Relaxed surfaces of Ti3Si2 (P4/mbm)

Miller indices refer to the conventional cell with roughly a = 6.7 Å, c = 3.4 Å. A slab's termination, or an adsorbate's site, needn't be the most stable one. Unless it was free, the lattice is the bulk crystal's, which may come from another functional.

A (211) slab (40 Si and 60 Ti atoms), relaxed in r2SCAN+rVV10:
100
Lattice="9.5074 0 0 -4.6658 14.143 0 0 0 25.8911" pbc="T T F"
Ti 0.363 0.131 7.662
Si 2.919 2.845 8.094
Si 6.567 6.471 8.075
Si 5.349 9.959 8.084
Si -0.569 13.576 8.063
Ti 1.967 13.155 8.239
Ti -0.412 6.096 8.254
Si 7.698 1.39 8.492
Ti 4.445 5.041 8.505
Ti -2.676 12.15 8.542
Ti 7.186 3.987 8.551
Si 0.556 8.494 8.552
Ti 2.729 9.878 8.598
Ti 0.129 11.064 8.569
Si 4.233 12.019 8.57
Ti 0.328 2.764 8.695
Si 1.829 4.874 8.662
Ti 5.084 1.726 8.942
Ti -2.026 8.804 8.95
Ti 2.382 0.782 9.533
Ti 4.891 7.88 9.567
Ti 2.076 6.913 10.217
Ti 4.519 13.993 10.288
Si 6.601 0.237 10.445
Si 5.45 3.73 10.445
Si -0.493 7.322 10.455
Si -1.648 10.803 10.457
Ti 2.846 3.523 10.738
Ti 0.096 4.745 10.706
Ti 6.866 5.953 10.663
Ti 5.243 10.635 10.719
Ti 2.495 11.806 10.67
Ti -0.228 13.028 10.651
Si 0.716 2.184 11.048
Si 4.241 5.746 10.957
Si 3.124 9.245 10.952
Si -2.827 12.815 11.018
Ti 7.614 2.542 11.054
Ti 0.514 9.625 11.061
Ti 4.853 1.605 11.867
Ti -2.244 8.674 11.853
Ti 4.526 7.71 12.54
Ti 2.109 0.639 12.599
Si 1.921 8.063 12.646
Si 0.761 11.611 12.646
Si 9.008 0.995 12.693
Si 7.852 4.534 12.651
Ti 2.509 5.532 12.946
Ti -0.227 6.717 12.9
Ti 4.93 12.604 12.946
Ti 2.194 13.795 12.896
Ti 5.245 4.348 12.991
Ti -1.843 11.413 12.995
Si 3.097 3.002 13.245
Si 6.673 6.531 13.24
Si 5.517 10.07 13.198
Si -0.409 13.597 13.245
Ti 2.909 10.426 13.292
Ti 0.491 3.354 13.351
Ti 7.261 2.391 14.038
Ti 0.165 9.46 14.024
Ti 4.504 1.44 14.83
Ti -2.597 8.522 14.837
Si 4.302 8.88 14.843
Si 1.894 1.82 14.939
Si 0.777 5.319 14.934
Si 3.179 12.393 14.873
Ti 9.281 0.429 15.172
Ti 7.658 5.112 15.228
Ti 4.921 6.319 15.185
Ti 2.171 7.542 15.154
Ti 0.579 12.18 15.241
Ti -2.144 13.402 15.221
Si 6.665 0.262 15.434
Si 5.511 3.743 15.436
Si -0.433 7.334 15.446
Si -1.583 10.827 15.446
Ti 5.34 11.214 15.603
Ti 2.942 4.151 15.674
Ti 0.126 3.185 16.324
Ti 2.636 10.283 16.358
Ti 7.043 2.26 16.941
Ti -0.066 9.338 16.949
Si 3.189 6.191 17.229
Ti 4.689 8.301 17.197
Ti 4.889 0.001 17.322
Ti 2.288 1.187 17.293
Si 4.461 2.571 17.339
Ti -2.168 7.077 17.34
Ti 3.028 13.057 17.349
Si -3.881 13.189 17.321
Ti 0.572 6.024 17.386
Si -2.681 9.675 17.4
Ti 5.429 4.968 17.637
Ti -1.615 12.052 17.652
Si -0.331 1.106 17.807
Si 7.958 4.593 17.816
Si 2.099 8.219 17.797
Si 0.921 11.631 17.828
Ti 4.654 10.934 18.229

A (310) slab (20 Si and 30 Ti atoms), relaxed in r2SCAN+rVV10:
50
Lattice="3.3923 0 0 0 21.0616 0 0 0 24.1638" pbc="T T F"
Si 0 18.814 7.409
Ti 1.696 12.458 7.585
Ti 1.696 8.734 7.715
Si 0 1.553 7.788
Si 0 6.834 7.761
Ti 0 14.732 7.935
Ti 0 4.186 7.991
Ti 1.696 20.569 8.183
Si 0 10.551 8.298
Ti 1.696 17.207 8.34
Ti 1.696 5.974 9.529
Si 0 12.669 9.472
Ti 1.696 2.516 9.621
Si 0 0.525 9.95
Ti 0 8.433 9.938
Si 0 16.317 9.991
Ti 0 18.947 10.031
Ti 1.696 10.872 10.321
Ti 1.696 14.352 10.318
Si 0 4.188 10.518
Si 0 6.338 11.531
Ti 1.696 20.737 11.676
Ti 1.696 17.236 11.784
Si 0 10.021 12.03
Ti 0 2.106 12.082
Ti 0 12.637 12.082
Si 0 15.253 12.133
Ti 1.696 8.038 12.379
Ti 1.696 4.537 12.488
Si 0 18.936 12.632
Si 0 0.024 13.646
Ti 1.696 10.922 13.845
Ti 1.696 14.402 13.842
Ti 0 6.326 14.132
Si 0 3.687 14.214
Si 0 8.957 14.173
Ti 0 16.841 14.226
Ti 1.696 1.696 14.543
Ti 1.696 19.3 14.634
Si 0 12.604 14.692
Ti 1.696 8.067 15.824
Si 0 14.723 15.865
Ti 1.696 4.705 15.98
Ti 0 0.027 16.173
Ti 0 10.542 16.229
Si 0 2.66 16.376
Ti 1.696 16.54 16.448
Si 0 18.439 16.403
Ti 1.696 12.816 16.578
Si 0 6.459 16.755

A (201) slab (20 Si and 30 Ti atoms), relaxed in r2SCAN+rVV10:
50
Lattice="6.6603 0 0 0 9.5074 0 0 0 25.4097" pbc="T T F"
Si 5.769 0.616 7.24
Si 4.222 5.37 7.24
Ti 4.534 2.752 7.722
Ti 5.456 7.506 7.722
Ti 3.374 0.151 8.081
Ti 6.616 4.904 8.081
Ti 1.101 2.054 8.382
Si 2.467 4.219 8.372
Ti 2.23 6.807 8.382
Si 0.863 8.973 8.372
Si 5.827 3.122 9.773
Si 4.164 7.876 9.773
Ti 5.549 0.493 9.943
Ti 4.442 5.247 9.943
Ti 3.315 2.483 10.276
Ti 0.015 7.236 10.276
Ti 1.177 4.517 10.68
Ti 2.153 9.27 10.68
Si 0.848 1.921 10.945
Si 2.482 6.675 10.945
Si 4.17 0.763 12.091
Si 5.82 5.516 12.091
Ti 5.521 2.907 12.353
Ti 4.469 7.661 12.353
Ti 0 0.176 12.705
Ti 3.33 4.93 12.705
Ti 2.191 2.198 13.056
Ti 1.139 6.952 13.056
Si 0.84 4.343 13.319
Si 2.49 9.096 13.319
Si 4.178 3.184 14.465
Si 5.812 7.938 14.465
Ti 4.507 0.589 14.729
Ti 5.484 5.342 14.729
Ti 6.645 2.623 15.133
Ti 3.345 7.376 15.133
Ti 2.219 4.612 15.467
Ti 1.111 9.366 15.467
Si 2.497 1.983 15.637
Si 0.833 6.737 15.637
Si 5.797 0.886 17.038
Ti 4.431 3.052 17.027
Si 4.193 5.64 17.038
Ti 5.56 7.805 17.027
Ti 3.286 0.201 17.329
Ti 0.044 4.955 17.329
Ti 1.204 2.354 17.688
Ti 2.126 7.107 17.688
Si 2.439 4.489 18.17
Si 0.891 9.243 18.17

A (111) slab (32 Si and 48 Ti atoms), relaxed in r2SCAN+rVV10:
80
Lattice="9.419 0 0 0 11.6081 0 0 0 25.7103" pbc="T T F"
Si 5.92 5.962 7.369
Si 8.209 5.962 7.369
Ti 2.355 2.388 7.92
Ti 7.064 8.184 7.898
Si 7.064 10.771 7.9
Si 2.355 4.91 7.969
Ti 0.033 4.006 8.748
Ti 4.677 4.006 8.748
Ti 5.442 0.969 8.826
Ti 8.687 0.969 8.826
Ti 0.714 6.787 8.755
Ti 3.995 6.787 8.755
Ti 4.761 9.842 8.798
Ti 9.368 9.842 8.798
Si 2.355 8.832 9.144
Si 7.064 2.974 9.229
Ti 7.064 5.536 9.748
Ti 2.355 11.376 9.734
Si 1.151 2.067 10.104
Si 3.558 2.067 10.104
Si 5.862 7.866 10.118
Si 8.267 7.866 10.118
Ti 2.355 4.38 10.542
Ti 7.064 10.212 10.522
Si 7.064 1.133 10.822
Si 2.355 6.934 10.777
Ti 0.758 8.882 11.436
Ti 3.952 8.882 11.436
Ti 0.004 0.143 11.472
Ti 4.705 0.143 11.472
Ti 5.46 3.079 11.459
Ti 8.668 3.079 11.459
Ti 0.002 5.958 11.498
Ti 4.708 5.958 11.498
Si 7.064 5.021 12.201
Si 2.355 10.835 12.178
Ti 2.355 1.745 12.429
Ti 7.064 7.546 12.45
Si 5.867 9.841 12.849
Si 8.262 9.841 12.849
Si 1.157 4.037 12.862
Si 3.552 4.037 12.862
Ti 7.064 0.525 13.281
Ti 2.355 6.333 13.261
Si 7.064 3.044 13.532
Si 2.355 8.858 13.509
Ti 4.714 2.127 14.238
Ti 9.415 2.127 14.238
Ti 4.711 7.92 14.213
Ti 9.417 7.92 14.213
Ti 5.467 4.997 14.274
Ti 8.661 4.997 14.274
Ti 0.751 10.8 14.251
Ti 3.959 10.8 14.251
Si 2.355 1.138 14.889
Si 7.064 6.945 14.933
Ti 2.355 3.667 15.188
Ti 7.064 9.499 15.168
Si 5.861 0.204 15.607
Si 8.268 0.204 15.607
Si 1.152 6.013 15.593
Si 3.557 6.013 15.593
Ti 7.064 2.503 15.976
Ti 2.355 8.343 15.962
Si 2.355 10.905 16.481
Si 7.064 5.047 16.567
Ti 0.732 1.302 16.884
Ti 3.977 1.302 16.884
Ti 0.051 4.037 16.912
Ti 4.658 4.037 16.912
Ti 5.424 7.092 16.955
Ti 8.705 7.092 16.955
Ti 4.742 9.873 16.962
Ti 9.386 9.873 16.962
Si 7.064 8.968 17.741
Si 2.355 3.107 17.81
Ti 2.355 5.695 17.812
Ti 7.064 11.491 17.79
Si 1.21 7.916 18.341
Si 3.499 7.916 18.341

A (211) slab (20 Si and 30 Ti atoms), relaxed in r2SCAN+rVV10 with the first 17 atoms held:
50
Lattice="7.4744 0 0 -3.0792 8.9949 0 0 0 25.1575" pbc="T T F"
Ti 2.856 6.095 11.093
Ti 4.648 3.813 11.826
Si 5.147 1.23 11.943
Si -0.9 7.993 11.929
Ti -0.112 2.613 12.212
Ti 0.141 5.595 12.25
Ti 4.031 8.626 12.174
Si 2.104 3.996 12.481
Si 5.071 6.229 12.495
Ti 2.603 1.414 12.598
Ti 1.316 8.127 13.331
Ti 3.108 5.844 14.065
Si 0.64 1.029 14.167
Si 3.607 3.262 14.182
Ti 5.57 1.663 14.413
Ti 5.823 4.645 14.45
Ti -1.399 7.627 14.488
Si 5.167 6.148 7.339
Si 2.259 3.868 7.367
Ti -2.78 8.661 7.514
Ti -0.281 4.585 7.78
Ti -0.167 7.569 7.84
Si 2.119 8.81 7.827
Ti 3.209 1.436 7.879
Si 0.727 2.164 7.943
Ti 2.66 6.266 8.21
Ti 4.364 4.111 8.845
Ti 6.197 1.756 9.503
Si 0.637 5.974 9.707
Si 3.565 8.191 9.722
Ti -1.921 6.603 9.927
Ti 1.425 0.574 9.963
Ti 1.668 3.572 10.006
Si 3.652 1.995 10.246
Si -0.88 4.185 10.239
Ti 1.054 8.396 10.335
Si 0.593 6.023 14.709
Si 3.52 8.254 14.72
Ti 1.062 3.458 14.875
Ti 2.822 1.2 15.645
Ti 1.508 7.942 16.217
Ti 4.071 3.811 16.517
Ti 0.07 0.661 16.637
Si -0.906 3.068 16.575
Ti 4.351 6.679 16.605
Si 2.046 5.365 16.656
Ti -0.564 5.583 16.906
Si 4.964 1.352 17.068
Si -0.978 8.121 17.084
Ti 1.541 2.916 17.498

A (210) slab (32 Si and 48 Ti atoms), relaxed in r2SCAN+rVV10:
80
Lattice="3.3923 0 0 0 29.7856 0 0 0 26.7141" pbc="T T F"
Ti 1.696 0.713 7.492
Ti 0 3.026 7.546
Ti 1.696 5.356 7.627
Ti 1.696 26.844 8.099
Ti 1.696 11.87 8.153
Si 0 24.972 8.378
Si 0 28.716 8.449
Si 0 10.009 8.522
Si 0 13.691 8.451
Ti 0 7.373 8.946
Ti 0 22.37 8.957
Si 0 19.734 9.107
Si 0 15.963 9.197
Si 0 1.175 9.335
Si 0 4.845 9.355
Ti 1.696 17.782 9.771
Ti 1.696 2.95 9.94
Ti 1.696 24.347 10.241
Ti 0 26.839 10.346
Ti 1.696 9.44 10.382
Ti 1.696 14.334 10.374
Ti 1.696 29.301 10.418
Ti 0 11.862 10.455
Ti 1.696 20.927 10.794
Ti 1.696 6.006 10.972
Si 0 18.992 11.385
Si 0 22.707 11.453
Si 0 4.094 11.609
Si 0 7.798 11.551
Ti 0 16.372 11.818
Ti 0 1.485 11.93
Si 0 13.773 12.207
Si 0 24.977 12.183
Si 0 28.679 12.226
Si 0 10.042 12.314
Ti 1.696 26.765 12.826
Ti 1.696 11.856 12.885
Ti 1.696 18.408 13.218
Ti 0 20.837 13.28
Ti 1.696 23.32 13.331
Ti 1.696 3.487 13.383
Ti 0 5.97 13.434
Ti 1.696 8.399 13.496
Ti 1.696 14.951 13.829
Ti 1.696 0.042 13.888
Si 0 16.765 14.4
Si 0 1.83 14.531
Si 0 13.034 14.507
Si 0 27.913 14.488
Ti 0 25.322 14.785
Ti 0 10.435 14.897
Si 0 22.713 15.105
Si 0 19.009 15.163
Si 0 4.1 15.261
Si 0 7.815 15.329
Ti 1.696 20.801 15.743
Ti 1.696 5.88 15.92
Ti 1.696 12.473 16.341
Ti 0 14.945 16.259
Ti 1.696 17.367 16.332
Ti 1.696 27.291 16.296
Ti 0 29.753 16.368
Ti 1.696 2.46 16.473
Ti 1.696 23.857 16.774
Ti 1.696 9.025 16.943
Si 0 21.962 17.359
Si 0 25.632 17.379
Si 0 10.844 17.517
Si 0 7.073 17.607
Ti 0 4.437 17.758
Ti 0 19.434 17.768
Si 0 16.798 18.192
Si 0 1.835 18.336
Si 0 13.116 18.263
Si 0 27.876 18.265
Ti 1.696 14.937 18.561
Ti 1.696 29.749 18.616
Ti 1.696 21.451 19.087
Ti 0 23.781 19.168
Ti 1.696 26.094 19.222

A (100) slab (16 Si and 24 Ti atoms), relaxed in r2SCAN+rVV10:
40
Lattice="3.3923 0 0 0 13.3205 0 0 0 28.0205" pbc="T T F"
Ti 0 0.059 7.524
Si 0 10.833 8.105
Si 0 4.017 8.193
Ti 1.696 2.17 8.552
Ti 1.696 9.029 8.636
Ti 1.696 5.434 9.476
Ti 1.696 12.189 9.527
Si 0 7.512 9.761
Si 0 0.846 9.891
Ti 0 3.316 10.731
Ti 0 9.999 10.681
Si 0 5.822 11.464
Si 0 12.472 11.553
Ti 1.696 7.817 11.784
Ti 1.696 1.146 11.852
Ti 1.696 4.48 12.832
Ti 1.696 11.145 12.886
Si 0 2.476 13.19
Si 0 9.152 13.152
Ti 0 6.669 13.967
Ti 0 13.312 14.053
Si 0 4.184 14.831
Si 0 10.829 14.869
Ti 1.696 8.835 15.135
Ti 1.696 2.181 15.189
Ti 1.696 5.514 16.168
Ti 1.696 12.164 16.237
Si 0 7.509 16.467
Si 0 0.838 16.557
Ti 0 3.344 17.289
Ti 0 9.981 17.339
Si 0 5.814 18.13
Si 0 12.469 18.259
Ti 1.696 1.226 18.545
Ti 1.696 7.792 18.494
Ti 1.696 10.952 19.384
Ti 1.696 4.49 19.469
Si 0 2.643 19.828
Si 0 9.147 19.915
Ti 0 6.601 20.496

A (221) slab (24 Si and 36 Ti atoms), relaxed in r2SCAN+rVV10:
60
Lattice="9.419 0 0 4.7095 8.2589 0 0 0 26.3064" pbc="T T F"
Si 6.944 3.339 7.187
Ti 5.539 5.396 7.642
Ti 7.04 1.015 8.088
Si 10.556 6.878 8.245
Si 12.954 6.946 8.218
Ti 4.752 2.888 8.389
Ti 9.294 3.067 8.42
Ti 11.896 4.672 8.824
Si 2.309 2.112 8.993
Ti 0.679 0.086 9.333
Ti 4.058 0.118 9.347
Si 7.12 6.415 9.257
Ti 7.02 3.872 9.868
Ti 9.448 5.641 10.188
Si 5.87 1.549 10.303
Si 8.269 1.563 10.258
Ti 4.724 5.667 10.255
Ti 11.792 7.492 10.595
Si 2.349 0.867 11.182
Ti 3.935 2.936 11.188
Ti 10.181 2.947 11.161
Si 11.78 5.042 11.251
Ti 7.061 6.652 11.824
Ti 4.706 0.211 12.201
Ti 9.422 0.208 12.19
Si 5.874 4.328 12.189
Si 8.261 4.332 12.169
Ti 7.077 2.022 12.581
Ti 10.135 5.727 13.147
Si 11.78 7.801 13.135
Si 2.349 3.65 13.172
Ti 3.993 5.723 13.159
Ti 2.342 1.17 13.725
Ti 4.713 2.98 14.105
Ti 9.416 2.983 14.117
Si 5.868 7.118 14.137
Si 8.254 7.122 14.117
Ti 7.068 4.799 14.482
Ti 8.657 0.244 15.146
Ti 5.484 0.256 15.118
Si 7.07 2.324 15.125
Si 11.768 6.409 15.055
Ti 2.336 3.958 15.711
Si 1.15 1.629 16.048
Si 3.549 1.643 16.003
Ti 4.681 5.81 16.119
Ti 9.404 5.784 16.052
Ti 7.109 7.578 16.438
Ti 5.361 3.073 16.96
Ti 8.74 3.105 16.973
Si 7.008 5.035 17.049
Si 7.11 1.08 17.313
Ti 11.652 6.779 17.482
Ti 0.125 0.125 17.886
Ti 4.667 0.304 17.917
Si 10.593 4.505 18.088
Si 3.572 4.572 18.061
Ti 2.379 2.176 18.218
Ti 8.59 6.054 18.664
Si 7.185 8.112 19.119
